Relaxed structures from a DFT study of interstitial H in amorphous In-Ga-Zn oxide (In:Ga:Zn = 3:2:1)

They can include metastable forms and reference structures, such as a clean host or a free molecule. Learned potentials proposed many of the starting structures, and made any amorphous part.

A periodic cell (Ga24HIn36O102Zn12, charge +1), relaxed in r2SCAN:
175
Lattice="13.0773 0 0 0 13.0773 0 0 0 13.0773" pbc="T T T"
In 1.587 0.604 0.089
O 7.238 1.116 0.061
In 1.064 3.91 0.278
O 5.3 6.72 0.511
In 10.553 9.367 0.502
O 0.936 10.377 0.467
Ga 11.792 1.278 0.692
In 8.715 12.8 0.827
In 8.912 5.154 0.893
O 12.568 8.186 0.868
O 3.205 8.873 1.038
O 2.92 4.779 1.065
O 2.759 12.312 1.225
O 7.647 11.113 1.348
O 1.788 2.211 1.409
O 13.049 0.159 1.509
O 4.831 1.412 1.533
Zn 7.655 8.494 1.475
Ga 1.282 8.692 1.503
In 6.775 2.389 1.755
O 5.38 4 1.849
O 0.195 4.599 2.047
O 10.951 10.905 1.972
O 11.334 2.443 2.057
O 10.408 5.865 2.123
In 12.349 6.471 2.131
O 7.817 6.63 2.137
In 12.988 11.255 2.144
In 3.539 2.917 2.317
O 8.458 3.631 2.321
O 1.356 7.015 2.379
O 9.517 8.727 2.427
O 6.05 9.231 2.357
Zn 4.154 12.859 2.42
In 5.935 5.891 2.511
O 8.895 0.758 2.564
Ga 4.313 8.599 2.596
Ga 2.626 5.726 2.652
Ga 9.686 2.379 2.849
Zn 1.09 0.74 3.143
Ga 12.598 3.343 3.127
O 4.139 6.798 3.143
O 0.846 9.602 3.065
Ga 6.787 10.877 3.128
O 5.804 12.475 3.302
Ga 10.011 10.205 3.425
O 2.991 0.94 3.622
In 9.391 6.945 3.678
O 6.679 2.239 3.894
O 2.775 4.239 3.853
O 8.579 11.193 3.946
O 3.697 9.553 4.043
O 11.744 7.257 4.077
O 0.544 12.039 4.067
O 0.35 2.128 4.229
Zn 9.201 0.037 4.389
O 6.368 5.177 4.454
Zn 12.9 8.719 4.526
Zn 2.048 10.572 4.531
Ga 6.212 0.64 4.626
O 11.79 4.038 4.579
O 9.539 2.354 4.674
In 7.909 3.792 4.797
O 11.305 10.115 4.823
O 11.015 0.107 5.014
O 6.31 10.434 4.992
Zn 1.667 3.296 5.173
O 9.365 5.426 5.179
Ga 12.185 11.831 5.242
O 8.807 8.323 5.339
Ga 3.189 0.476 5.373
Ga 4.902 9.392 5.473
In 4.817 5.801 5.64
In 11.677 5.779 5.6
O 5.739 7.725 5.631
O 7.651 0.03 5.665
In 11.368 2.174 5.723
O 2.939 11.83 5.842
O 4.886 0.978 5.851
O 1.061 9.429 5.851
Zn 7.849 11.007 5.943
O 2.949 6.42 6.063
O 2.391 1.788 6.467
Ga 7.352 7.994 6.475
In 10.324 9.065 6.634
O 0.194 6.548 6.691
Zn 2.425 8.114 6.721
O 8.102 3.418 6.933
O 0.83 3.758 6.93
O 3.878 9.472 7.032
O 12.587 11.604 7.023
O 9.388 10.881 7.089
O 12.498 1.286 7.235
O 11.106 3.887 7.201
O 4.906 4.321 7.204
Zn 1.716 5.43 7.199
O 10.756 6.971 7.213
In 7.938 1.13 7.401
In 9.356 5.309 7.384
H 12.032 4.029 7.493
Ga 0.538 10.104 7.532
Ga 3.495 11.331 7.54
O 9.951 1.266 7.619
In 4.2 2.191 7.559
O 7.676 6.505 7.567
Ga 0.957 2.097 7.729
O 7.127 9.345 7.714
O 11.962 9.19 7.988
Zn 6.611 3.69 8.067
Ga 12.56 7.378 8.174
In 11.286 12.814 8.159
O 6.119 1.674 8.277
O 1.292 8.449 8.35
O 3.689 0.205 8.527
O 5.087 11.234 8.502
O 1.901 11.05 8.561
O 2.379 5.868 8.928
O 7.598 12.671 8.906
O 5.309 7.202 9.007
In 8.419 10.66 9.015
Ga 5.589 12.948 9.02
In 10.34 2.682 9.122
In 5.462 9.288 9.144
In 4.335 5.246 9.189
O 3.656 3.183 9.301
Ga 6.993 6.575 9.277
O 9.697 4.764 9.414
O 1.106 1.431 9.457
O 6.497 4.77 9.638
O 10.492 11.521 9.62
O 9.557 8.969 9.686
O 12.519 6.626 9.873
Zn 11.306 9.729 9.853
O 12.133 3.346 9.982
In 2.177 12.743 9.986
In 2.101 9.184 10.112
O 11.242 0.807 10.202
O 8.512 2.457 10.172
O 7.001 9.926 10.469
Ga 12.802 1.751 10.729
O 13.045 9.518 10.731
O 5.796 0.208 10.797
In 1.651 5.582 10.785
O 7.956 6.716 10.808
In 7.755 0.766 10.934
In 11.381 5.093 10.857
O 4.098 9.076 10.878
Ga 3.315 2.634 10.988
In 8.171 4.42 11.004
Ga 8.983 8.159 11.218
O 3.906 5.626 11.301
O 2.192 10.997 11.27
Ga 10.573 12.4 11.349
O 1.819 3.59 11.437
O 0.407 12.824 11.523
O 3.039 0.837 11.606
O 1.831 7.608 11.649
O 8.65 12.111 11.75
In 12.742 7.669 11.852
Ga 0.209 10.981 11.912
O 4.767 2.8 12.086
O 10.645 7.843 12.074
O 9.916 4.656 12.22
O 13.059 5.515 12.227
O 11.389 10.941 12.243
In 3.938 7.517 12.264
In 6.996 10.7 12.374
In 5.054 0.699 12.648
O 12.899 2.158 12.574
O 8.422 9.061 12.804
O 10.432 0.474 12.927
O 7.222 4.421 12.868
In 5.078 4.689 12.864
O 5.176 11.579 12.945
In 3.291 10.753 13.02

A periodic cell (Ga24HIn36O102Zn12, charge +1), relaxed in HSE06:
175
Lattice="13.0773 0 0 0 13.0773 0 0 0 13.0773" pbc="T T T"
In 1.592 0.6 0.09
O 7.221 1.141 0.077
In 1.054 3.906 0.269
O 5.286 6.723 0.506
In 10.555 9.37 0.5
O 0.927 10.385 0.474
Ga 11.799 1.272 0.696
In 8.695 12.839 0.816
In 8.92 5.153 0.888
O 12.584 8.168 0.855
O 3.201 8.89 1.024
O 2.897 4.782 1.064
O 2.785 12.322 1.194
O 7.643 11.153 1.334
O 1.784 2.213 1.385
O 13.056 0.153 1.513
O 4.82 1.429 1.542
Zn 7.65 8.469 1.475
Ga 1.28 8.693 1.5
In 6.753 2.404 1.76
O 5.378 4.015 1.83
O 0.148 4.601 2.005
O 10.978 10.854 1.98
O 11.333 2.438 2.055
O 10.399 5.89 2.115
In 12.343 6.479 2.133
In 12.992 11.252 2.148
O 7.802 6.61 2.152
In 3.519 2.946 2.27
O 8.462 3.607 2.266
O 6.047 9.25 2.329
O 1.349 7.016 2.383
O 9.505 8.717 2.431
Zn 4.14 12.886 2.437
In 5.924 5.884 2.527
O 8.941 0.737 2.566
Ga 2.625 5.735 2.645
Ga 4.315 8.608 2.574
Ga 9.679 2.374 2.836
Ga 12.583 3.359 3.116
O 4.14 6.81 3.113
O 0.855 9.607 3.059
Ga 6.786 10.886 3.113
Zn 1.067 0.729 3.166
O 5.8 12.478 3.311
Ga 10.009 10.188 3.423
O 2.963 0.92 3.636
In 9.383 6.939 3.676
O 2.75 4.229 3.818
O 6.725 2.231 3.883
O 8.582 11.185 3.931
O 3.707 9.55 4.029
O 11.75 7.258 4.074
O 0.515 12.025 4.075
O 0.326 2.139 4.216
Zn 9.211 0.027 4.383
O 6.339 5.143 4.46
Zn 12.898 8.738 4.51
Zn 2.056 10.563 4.55
Ga 6.218 0.648 4.623
O 11.832 4.067 4.591
O 9.564 2.389 4.658
In 7.91 3.79 4.814
O 11.291 10.113 4.832
O 11.009 0.113 5.04
O 6.316 10.413 4.973
Zn 1.661 3.286 5.164
O 9.355 5.424 5.166
O 8.809 8.311 5.348
Ga 12.168 11.829 5.258
Ga 3.198 0.478 5.385
Ga 4.907 9.378 5.457
In 11.688 5.8 5.597
O 5.75 7.715 5.636
O 7.655 0.033 5.659
In 11.381 2.186 5.704
In 4.841 5.799 5.688
O 4.889 1.009 5.833
O 1.051 9.429 5.86
Zn 7.853 11.003 5.913
O 2.95 11.835 5.853
O 2.97 6.407 6.085
O 2.402 1.781 6.483
Ga 7.355 7.994 6.487
In 10.322 9.057 6.633
O 0.192 6.538 6.714
Zn 2.421 8.107 6.728
O 8.104 3.415 6.929
O 0.845 3.746 6.929
O 3.873 9.469 6.998
O 12.566 11.603 7.039
O 9.357 10.838 7.088
O 12.485 1.296 7.227
O 11.101 3.871 7.192
O 4.912 4.318 7.228
Zn 1.717 5.425 7.221
O 10.755 6.966 7.193
In 7.934 1.099 7.405
In 9.363 5.3 7.368
H 12.024 4.016 7.473
Ga 0.531 10.104 7.538
Ga 3.486 11.298 7.543
In 4.203 2.179 7.581
O 7.694 6.499 7.562
O 9.93 1.248 7.665
Ga 0.952 2.087 7.723
O 7.109 9.32 7.744
O 11.956 9.184 7.985
Zn 6.616 3.669 8.078
Ga 12.552 7.382 8.178
In 11.301 12.834 8.183
O 6.129 1.662 8.262
O 1.29 8.458 8.364
O 3.701 0.206 8.539
O 1.891 11.058 8.56
O 5.041 11.208 8.554
O 7.566 12.651 8.904
O 2.39 5.84 8.952
O 5.324 7.194 9.014
In 8.41 10.65 9.01
Ga 5.579 12.926 9.036
In 10.33 2.68 9.125
In 4.35 5.242 9.2
In 5.473 9.277 9.183
O 3.698 3.177 9.324
Ga 7.007 6.57 9.265
O 1.097 1.412 9.446
O 9.706 4.753 9.395
O 6.518 4.771 9.638
O 10.478 11.535 9.613
O 9.551 8.99 9.703
O 12.474 6.648 9.873
Zn 11.302 9.748 9.855
O 12.115 3.327 9.983
In 2.189 12.742 9.992
In 2.09 9.181 10.125
O 11.257 0.792 10.211
O 8.534 2.463 10.215
O 7 9.948 10.484
Ga 12.806 1.741 10.729
O 13.045 9.518 10.746
O 5.785 0.275 10.793
In 11.395 5.082 10.836
In 1.686 5.577 10.808
O 7.975 6.73 10.786
In 7.737 0.785 10.932
O 4.084 9.047 10.867
Ga 3.329 2.637 11.006
In 8.196 4.444 10.994
Ga 8.989 8.168 11.225
O 3.924 5.627 11.305
O 2.205 10.989 11.268
O 1.83 3.59 11.444
Ga 10.562 12.402 11.35
O 0.432 12.815 11.533
O 3.041 0.842 11.608
O 1.831 7.598 11.646
O 8.636 12.151 11.749
In 12.74 7.66 11.843
Ga 0.206 10.982 11.921
O 4.755 2.81 12.128
O 10.653 7.88 12.081
O 9.926 4.714 12.205
O 13.072 5.509 12.188
O 11.382 10.946 12.234
In 3.935 7.513 12.262
In 7.012 10.711 12.383
O 12.896 2.148 12.569
In 5.049 0.703 12.659
O 7.24 4.468 12.84
In 5.116 4.706 12.848
O 8.419 9.065 12.811
O 10.438 0.462 12.941
O 5.181 11.584 12.897
In 3.302 10.763 13.01

A periodic cell (Ga24In36O102Zn12), relaxed in r2SCAN:
174
Lattice="13.0773 0 0 0 13.0773 0 0 0 13.0773" pbc="T T T"
O 7.264 1.139 0.029
In 1.605 0.607 0.081
In 1.073 3.923 0.29
O 5.328 6.725 0.499
In 10.567 9.366 0.528
O 0.932 10.378 0.492
Ga 11.813 1.283 0.695
In 8.732 12.821 0.809
In 8.924 5.175 0.895
O 12.571 8.178 0.91
O 2.933 4.802 1.056
O 3.21 8.887 1.052
O 2.774 12.309 1.212
O 7.665 11.138 1.348
O 1.836 2.218 1.383
O 13.073 0.163 1.512
O 4.854 1.407 1.512
Zn 7.682 8.489 1.502
Ga 1.283 8.701 1.533
In 6.802 2.387 1.733
O 5.407 4.005 1.807
O 10.955 10.914 1.986
O 11.345 2.434 2.063
O 0.219 4.596 2.074
O 10.427 5.898 2.107
O 7.832 6.631 2.147
In 12.372 6.465 2.215
In 12.99 11.261 2.171
In 3.579 2.928 2.296
O 8.467 3.641 2.306
O 1.377 7.023 2.407
O 6.065 9.249 2.354
Zn 4.169 12.859 2.403
O 8.884 0.783 2.542
In 5.944 5.898 2.497
O 9.543 8.721 2.461
Ga 2.658 5.74 2.645
Ga 4.327 8.626 2.605
Ga 9.695 2.398 2.854
Zn 1.119 0.746 3.14
Ga 12.609 3.328 3.142
O 4.158 6.826 3.127
O 0.823 9.592 3.101
Ga 6.802 10.887 3.131
O 5.805 12.469 3.305
Ga 10.019 10.213 3.445
O 3.025 0.93 3.619
In 9.45 6.917 3.721
O 2.875 4.264 3.843
O 6.631 2.238 3.862
O 8.587 11.211 3.947
O 3.701 9.569 4.054
O 0.546 12.054 4.081
O 0.455 2.176 4.195
O 11.773 7.149 4.195
Zn 9.197 0.074 4.387
O 6.292 5.146 4.427
O 11.676 4.004 4.521
Zn 2.036 10.571 4.549
Ga 6.204 0.642 4.623
Zn 12.887 8.669 4.576
O 9.452 2.317 4.665
In 7.848 3.786 4.784
O 11.315 10.122 4.836
O 11.015 0.147 5.01
O 6.321 10.43 4.998
Zn 1.766 3.301 5.138
O 9.229 5.411 5.153
Ga 12.175 11.866 5.255
Ga 3.193 0.474 5.377
O 8.808 8.327 5.351
Ga 4.906 9.399 5.487
In 4.793 5.805 5.63
O 5.739 7.727 5.64
O 7.64 0.033 5.664
In 11.227 2.259 5.815
In 11.792 5.589 5.792
O 4.89 0.977 5.864
O 1.047 9.445 5.872
Zn 7.864 11.019 5.937
O 2.945 11.829 5.85
O 2.946 6.46 6.055
O 2.391 1.771 6.478
Ga 7.353 7.998 6.483
In 10.336 9.045 6.638
O 0.245 6.608 6.734
Zn 2.409 8.136 6.741
O 0.913 3.811 6.828
O 7.993 3.361 6.903
O 3.878 9.484 7.041
O 12.588 11.643 7.036
O 10.949 3.957 7.136
O 9.387 10.856 7.087
O 12.467 1.356 7.244
O 4.877 4.339 7.216
Zn 1.749 5.461 7.228
O 10.775 6.978 7.22
In 9.328 5.305 7.335
In 7.916 1.155 7.397
Ga 0.529 10.132 7.549
O 9.936 1.266 7.612
In 4.181 2.188 7.575
O 7.667 6.508 7.581
Ga 3.493 11.341 7.556
Ga 0.922 2.182 7.699
O 7.122 9.337 7.737
O 11.964 9.215 8.012
Zn 6.576 3.691 8.092
Ga 12.544 7.399 8.2
In 11.307 12.863 8.192
O 6.092 1.668 8.312
O 1.3 8.488 8.377
O 3.688 0.205 8.542
O 5.078 11.233 8.53
O 1.891 11.082 8.569
O 7.601 12.671 8.887
In 10.404 2.822 8.972
O 2.394 5.915 8.953
O 5.322 7.213 9.046
In 8.432 10.664 9.012
Ga 5.59 12.948 9.031
In 4.34 5.264 9.2
In 5.473 9.295 9.172
O 3.643 3.205 9.305
Ga 7.01 6.579 9.299
O 1.093 1.48 9.435
O 9.684 4.848 9.434
O 10.497 11.531 9.619
O 6.498 4.776 9.658
O 9.567 8.979 9.711
O 12.536 6.658 9.902
Zn 11.313 9.745 9.878
O 12.131 3.387 10.006
In 2.147 12.771 9.978
O 8.573 2.473 10.104
In 2.105 9.194 10.137
O 11.272 0.808 10.199
O 7.017 9.938 10.483
Ga 12.793 1.794 10.722
O 5.845 0.194 10.803
In 1.644 5.594 10.794
O 7.945 6.736 10.843
O 13.05 9.519 10.762
In 7.802 0.792 10.888
In 11.372 5.132 10.861
O 4.105 9.095 10.917
Ga 3.312 2.646 10.989
In 8.209 4.407 10.994
Ga 8.988 8.169 11.239
O 3.912 5.633 11.309
O 2.195 11.008 11.279
Ga 10.598 12.416 11.344
O 1.822 3.604 11.445
O 0.419 12.825 11.526
O 3.051 0.845 11.59
O 1.841 7.616 11.674
O 8.669 12.133 11.739
In 12.752 7.675 11.894
Ga 0.217 10.988 11.934
O 4.78 2.806 12.066
O 10.653 7.847 12.094
O 9.936 4.659 12.239
O 13.069 5.523 12.239
In 3.941 7.517 12.284
O 11.394 10.948 12.252
In 7.019 10.72 12.382
In 5.079 0.71 12.628
O 12.918 2.163 12.577
O 7.248 4.42 12.847
In 5.119 4.697 12.833
O 8.437 9.073 12.828
O 10.458 0.482 12.925
In 3.316 10.751 13.007
O 5.194 11.589 12.95

A periodic cell (Ga24HIn36O102Zn12, charge -1), relaxed in r2SCAN:
175
Lattice="13.0773 0 0 0 13.0773 0 0 0 13.0773" pbc="T T T"
O 7.261 1.111 0.021
In 1.057 3.925 0.275
O 5.266 6.682 0.43
In 10.542 9.329 0.601
O 0.903 10.402 0.635
Ga 11.802 1.305 0.675
In 8.72 12.735 0.779
In 8.882 5.123 0.881
O 12.478 8.201 0.931
O 2.898 4.797 0.983
O 3.185 8.917 1.034
O 2.874 12.354 1.048
O 1.886 2.172 1.283
O 7.68 11.024 1.402
O 13.047 0.183 1.538
O 4.904 1.372 1.483
Zn 7.698 8.451 1.545
Ga 1.248 8.77 1.594
In 6.793 2.396 1.668
O 5.37 3.995 1.778
O 11.303 2.449 2.037
O 0.239 4.573 2.108
O 10.405 5.846 2.087
O 7.811 6.566 2.125
O 10.924 10.882 2.096
In 3.601 2.888 2.239
In 12.353 6.428 2.184
O 8.458 3.582 2.271
O 1.354 7.04 2.325
In 12.911 11.325 2.344
Zn 4.235 12.815 2.341
O 6.062 9.186 2.378
O 8.952 0.671 2.521
In 5.906 5.889 2.45
O 9.524 8.646 2.48
Ga 2.642 5.752 2.565
Ga 4.299 8.633 2.566
Ga 9.66 2.324 2.847
Zn 1.261 0.841 2.953
Ga 12.554 3.309 3.147
O 4.13 6.83 3.064
O 0.778 9.624 3.181
Ga 6.827 10.825 3.159
O 5.837 12.413 3.313
O 3.135 0.946 3.543
Ga 10.034 10.093 3.543
O 6.619 2.198 3.815
O 2.95 4.3 3.762
In 9.473 6.846 3.75
O 3.701 9.555 4.043
O 8.606 11.135 4.006
O 0.562 2.198 4.067
O 0.721 12.222 4.116
O 11.807 7.001 4.185
O 6.261 5.105 4.379
Zn 9.275 13.028 4.357
Ga 6.284 0.602 4.617
O 9.351 2.293 4.646
O 11.624 3.93 4.55
Zn 12.824 8.627 4.631
Zn 2.031 10.548 4.579
O 11.103 0.303 4.82
In 7.794 3.745 4.789
O 11.221 9.768 4.889
Zn 1.816 3.354 4.992
O 6.332 10.386 5.023
O 9.2 5.343 5.178
Ga 3.257 0.461 5.294
O 8.762 8.222 5.386
Ga 4.916 9.336 5.459
Ga 12.641 12.7 5.481
In 4.775 5.75 5.6
O 5.722 7.664 5.63
O 7.726 0.015 5.685
O 4.942 0.905 5.835
In 11.827 5.524 5.828
O 2.956 11.838 5.832
In 11.062 2.281 5.856
O 1.088 9.382 5.876
O 2.95 6.463 6.02
Zn 7.87 10.985 5.966
O 2.479 1.847 6.338
Ga 7.324 7.919 6.508
O 0.844 3.857 6.617
O 0.222 6.633 6.73
In 10.321 9.009 6.659
O 12.724 1.155 6.772
Zn 2.432 8.132 6.762
O 8.035 3.296 6.923
O 3.938 9.455 7.038
O 12.582 11.617 6.953
Zn 1.723 5.467 7.137
O 10.972 3.925 7.206
O 4.894 4.296 7.189
O 9.308 10.763 7.185
O 10.767 6.941 7.271
In 9.318 5.278 7.354
In 8.07 1.096 7.464
In 4.23 2.147 7.518
Ga 0.975 2.236 7.467
Ga 0.514 10.119 7.494
Ga 3.566 11.329 7.515
O 7.586 6.402 7.592
O 10.142 1.243 7.669
O 7.093 9.195 7.823
Zn 6.593 3.639 8.085
O 11.958 9.245 8.067
O 6.144 1.597 8.214
Ga 12.562 7.428 8.223
O 1.289 8.424 8.384
In 11.668 12.95 8.393
O 3.642 0.166 8.456
O 2.002 10.926 8.495
O 5.146 11.237 8.511
O 2.344 5.742 8.889
O 7.633 12.637 8.943
Ga 5.582 12.97 9.01
In 10.444 2.855 9.126
In 8.365 10.617 9.076
O 1.103 1.756 9.239
In 4.298 5.195 9.208
O 5.247 7.171 9.16
In 5.42 9.264 9.182
O 3.748 3.121 9.291
Ga 6.956 6.536 9.32
H 0.172 12.36 9.331
O 9.572 4.841 9.461
O 6.444 4.717 9.663
In 1.919 12.775 9.743
O 9.595 9.066 9.817
O 10.639 11.75 9.8
O 12.582 6.67 9.918
Zn 11.31 9.895 9.933
O 12.133 3.805 10.004
O 8.549 2.372 10.077
In 2.043 9.257 10.118
O 11.524 1.186 10.186
O 6.96 9.829 10.522
O 5.788 0.376 10.742
Ga 13.018 2.36 10.667
In 1.431 5.584 10.672
O 7.92 6.697 10.841
O 13.028 9.478 10.805
In 7.843 0.663 10.927
Ga 3.176 2.566 10.899
In 8.116 4.285 10.997
In 11.147 5.406 10.954
O 4.024 9.173 10.989
Ga 9.006 8.095 11.242
O 1.612 3.514 11.287
O 3.78 5.55 11.287
O 2.034 11.091 11.292
O 2.787 0.781 11.393
Ga 11.127 12.589 11.421
O 1.813 7.598 11.6
O 8.521 12.012 11.843
O 13.045 12.684 11.832
In 12.76 7.683 11.941
O 10.636 7.456 11.98
Ga 0.166 10.857 12.072
O 4.488 2.735 12.16
In 3.856 7.46 12.23
O 9.841 4.486 12.252
O 13.049 5.542 12.308
O 11.306 10.752 12.309
In 7.034 10.616 12.423
In 5.045 0.677 12.603
O 12.915 2.214 12.588
O 7.142 4.322 12.838
In 5.012 4.646 12.799
O 10.45 0.484 12.884
O 8.517 8.964 12.857
In 3.351 10.723 12.873
O 5.223 11.574 12.873
In 1.516 0.53 13.075

A periodic cell (Ga24HIn36O102Zn12, charge -1), relaxed in HSE06:
175
Lattice="13.0773 0 0 0 13.0773 0 0 0 13.0773" pbc="T T T"
O 7.244 1.139 0.029
In 1.037 3.928 0.267
O 5.236 6.679 0.425
In 10.55 9.352 0.622
Ga 11.813 1.306 0.68
O 0.881 10.396 0.654
In 8.703 12.778 0.76
In 8.873 5.122 0.879
O 12.455 8.189 0.922
O 2.874 4.791 0.972
O 3.18 8.941 1.026
O 2.872 12.354 1.039
O 1.873 2.172 1.265
O 7.68 11.063 1.383
O 13.052 0.178 1.542
O 4.886 1.385 1.48
Zn 7.703 8.425 1.544
Ga 1.242 8.772 1.598
In 6.769 2.399 1.683
O 5.361 3.998 1.76
O 11.3 2.438 2.045
O 0.187 4.575 2.077
O 10.383 5.862 2.088
O 7.786 6.546 2.131
O 10.954 10.849 2.13
In 3.575 2.911 2.19
O 8.451 3.561 2.222
In 12.333 6.431 2.186
O 1.34 7.037 2.301
O 6.066 9.205 2.345
Zn 4.222 12.837 2.349
In 12.921 11.327 2.354
O 8.975 0.664 2.512
Ga 2.641 5.762 2.544
In 5.888 5.874 2.461
Ga 4.307 8.642 2.54
O 9.516 8.637 2.494
Ga 9.647 2.326 2.833
Zn 1.25 0.845 2.96
O 4.126 6.842 3.029
Ga 12.535 3.321 3.147
Ga 6.83 10.834 3.138
O 0.782 9.624 3.186
O 5.835 12.415 3.316
O 3.118 0.938 3.553
Ga 10.035 10.072 3.558
O 2.921 4.293 3.715
O 6.648 2.187 3.813
In 9.468 6.833 3.758
O 3.717 9.553 4.026
O 8.614 11.133 3.989
O 0.553 2.214 4.05
O 0.694 12.221 4.131
O 11.812 6.988 4.188
Zn 9.281 13.028 4.34
O 6.222 5.07 4.382
Ga 6.284 0.6 4.617
O 9.359 2.322 4.63
O 11.639 3.942 4.57
Zn 12.822 8.631 4.629
Zn 2.041 10.54 4.592
In 7.779 3.738 4.81
O 11.088 0.311 4.864
O 11.21 9.747 4.909
Zn 1.821 3.346 4.976
O 6.346 10.37 5.001
O 9.156 5.341 5.174
Ga 3.261 0.466 5.302
O 8.769 8.209 5.402
Ga 4.927 9.329 5.439
Ga 12.631 12.71 5.5
O 5.74 7.661 5.63
O 7.731 0.018 5.679
In 4.812 5.755 5.657
O 4.944 0.923 5.826
In 11.858 5.524 5.841
O 2.964 11.845 5.838
In 11.045 2.292 5.86
O 1.082 9.388 5.888
Zn 7.886 10.989 5.931
O 2.985 6.461 6.039
O 2.491 1.848 6.351
Ga 7.331 7.918 6.52
O 0.868 3.862 6.607
O 0.238 6.632 6.739
In 10.326 8.989 6.668
O 12.717 1.174 6.776
Zn 2.436 8.137 6.763
O 8.027 3.273 6.92
O 3.94 9.459 7.002
O 12.591 11.641 6.984
Zn 1.744 5.469 7.145
O 10.965 3.928 7.201
O 4.902 4.287 7.211
O 9.279 10.712 7.189
In 9.328 5.281 7.343
O 10.781 6.93 7.256
In 8.072 1.079 7.458
In 4.234 2.133 7.535
Ga 0.977 2.248 7.458
Ga 0.514 10.127 7.502
Ga 3.565 11.305 7.514
O 7.599 6.394 7.588
O 10.134 1.252 7.688
O 7.07 9.158 7.862
Zn 6.598 3.613 8.104
O 11.965 9.237 8.067
O 6.149 1.57 8.206
Ga 12.59 7.434 8.229
O 1.298 8.43 8.395
In 11.689 12.983 8.411
O 3.654 0.156 8.46
O 2.006 10.922 8.501
O 5.127 11.213 8.536
O 2.357 5.707 8.904
O 7.629 12.618 8.935
Ga 5.578 12.949 9.015
In 10.437 2.86 9.131
In 8.319 10.583 9.058
O 1.107 1.775 9.227
In 4.309 5.181 9.223
O 5.253 7.156 9.153
In 5.412 9.247 9.224
O 3.78 3.107 9.307
Ga 6.961 6.531 9.309
O 9.57 4.837 9.449
H 0.206 12.38 9.357
O 6.459 4.715 9.664
In 1.938 12.783 9.739
O 9.583 9.103 9.838
O 10.696 11.774 9.812
O 12.597 6.66 9.908
Zn 11.309 9.909 9.935
O 12.112 3.805 10.008
O 8.558 2.377 10.103
In 2.029 9.255 10.132
O 11.542 1.199 10.183
O 6.944 9.845 10.544
O 5.789 0.395 10.736
Ga 13.025 2.375 10.66
In 1.426 5.586 10.668
O 7.927 6.72 10.819
O 13.025 9.47 10.824
In 7.833 0.667 10.903
Ga 3.171 2.57 10.907
In 11.144 5.411 10.943
In 8.127 4.299 10.994
O 4.01 9.14 10.966
Ga 9.022 8.097 11.245
O 1.609 3.52 11.284
O 3.795 5.544 11.285
O 2.039 11.073 11.307
O 2.768 0.786 11.387
Ga 11.156 12.6 11.43
O 1.81 7.587 11.598
O 8.5 12.048 11.846
O 10.651 7.422 11.923
In 12.757 7.671 11.939
O 13.054 12.674 11.858
Ga 0.165 10.848 12.087
O 4.476 2.736 12.174
O 9.832 4.517 12.247
In 3.846 7.447 12.217
O 13.052 5.539 12.287
O 11.308 10.748 12.324
In 7.048 10.635 12.43
In 5.067 0.69 12.604
O 12.913 2.215 12.582
O 7.14 4.366 12.812
In 5.029 4.652 12.782
O 5.222 11.584 12.841
O 10.465 0.477 12.891
O 8.549 8.965 12.868
In 3.358 10.737 12.877
In 1.519 0.529 13.075
